Relaxed structures: InOBr on SbI3

In the stack, the two sheets are strained by up to about 3% to share a cell.

The stack (Br26I24In26O26Sb8), relaxed in r2SCAN+rVV10:
110
Lattice="12.7989 0 0 0.1307 14.9844 0 0 0 27.1007" pbc="T T F"
I 6.401 1.194 6.997
I 2.185 1.291 7.002
I 10.631 1.28 7.005
I 12.832 4.94 6.996
I 4.265 5.029 7.005
I 8.615 5.036 6.998
I 6.468 8.688 6.995
I 2.25 8.784 7.001
I 10.697 8.775 7.005
I 12.899 12.432 6.997
I 4.331 12.524 7.005
I 8.683 12.526 7
Sb 8.537 0.004 8.781
Sb 2.172 3.748 8.777
Sb 10.694 3.744 8.773
Sb 4.327 7.49 8.779
Sb 8.6 7.496 8.774
Sb 2.235 11.241 8.781
Sb 10.758 11.237 8.778
Sb 4.392 14.979 8.783
I 8.591 2.456 10.549
I 2.237 6.219 10.542
I 10.681 6.197 10.534
I 4.244 2.462 10.566
I 0.024 2.559 10.556
I 6.461 6.29 10.556
I 8.669 9.948 10.559
I 0.106 10.046 10.558
I 4.318 9.951 10.565
I 2.297 13.706 10.564
I 10.744 13.692 10.566
I 6.526 13.789 10.576
Br 4.747 0.742 14.185
Br 0.824 1.889 14.196
Br 9.696 3.06 14.194
Br 5.761 4.206 14.18
Br 1.827 5.345 14.198
Br 10.704 6.515 14.208
Br 6.775 7.672 14.19
Br 2.841 8.808 14.183
Br 11.708 9.967 14.195
Br 7.787 11.128 14.187
Br 3.862 12.269 14.184
Br 12.735 13.422 14.181
Br 8.805 14.584 14.184
In 0.311 0.168 16.155
In 9.181 1.323 16.154
In 5.253 2.475 16.152
In 1.325 3.627 16.159
In 10.195 4.779 16.161
In 6.267 5.935 16.154
In 2.339 7.087 16.155
In 11.21 8.239 16.159
In 7.281 9.392 16.156
In 3.354 10.544 16.152
In 12.224 11.697 16.154
In 8.297 12.852 16.153
In 4.369 14.002 16.151
O 11.145 0.746 16.806
O 7.216 1.899 16.803
O 3.29 3.052 16.806
O 12.159 4.203 16.807
O 8.23 5.358 16.805
O 4.303 6.509 16.806
O 0.376 7.662 16.806
O 9.245 8.816 16.808
O 5.317 9.967 16.804
O 1.39 11.12 16.804
O 10.261 12.273 16.805
O 6.333 13.426 16.805
O 2.406 14.578 16.804
O 4.745 0.745 17.486
O 0.818 1.899 17.488
O 9.687 3.05 17.489
O 5.759 4.204 17.484
O 1.834 5.358 17.489
O 10.702 6.508 17.492
O 6.773 7.661 17.489
O 2.848 8.816 17.486
O 11.718 9.968 17.489
O 7.789 11.121 17.486
O 3.862 12.273 17.486
O 12.733 13.424 17.486
O 8.804 14.578 17.486
In 6.71 0.169 18.138
In 2.783 1.323 18.138
In 11.653 2.475 18.139
In 7.723 3.628 18.137
In 3.797 4.78 18.14
In 12.667 5.933 18.138
In 8.739 7.087 18.139
In 4.811 8.239 18.139
In 0.883 9.391 18.139
In 9.753 10.545 18.137
In 5.825 11.697 18.138
In 1.9 12.85 18.137
In 10.768 14.001 18.138
Br 11.145 0.746 20.103
Br 7.216 1.898 20.102
Br 3.289 3.051 20.104
Br 12.16 4.204 20.102
Br 8.231 5.357 20.102
Br 4.304 6.51 20.103
Br 0.375 7.663 20.103
Br 9.246 8.815 20.103
Br 5.319 9.967 20.103
Br 1.391 11.12 20.102
Br 10.261 12.273 20.101
Br 6.333 13.425 20.103
Br 2.404 14.579 20.102
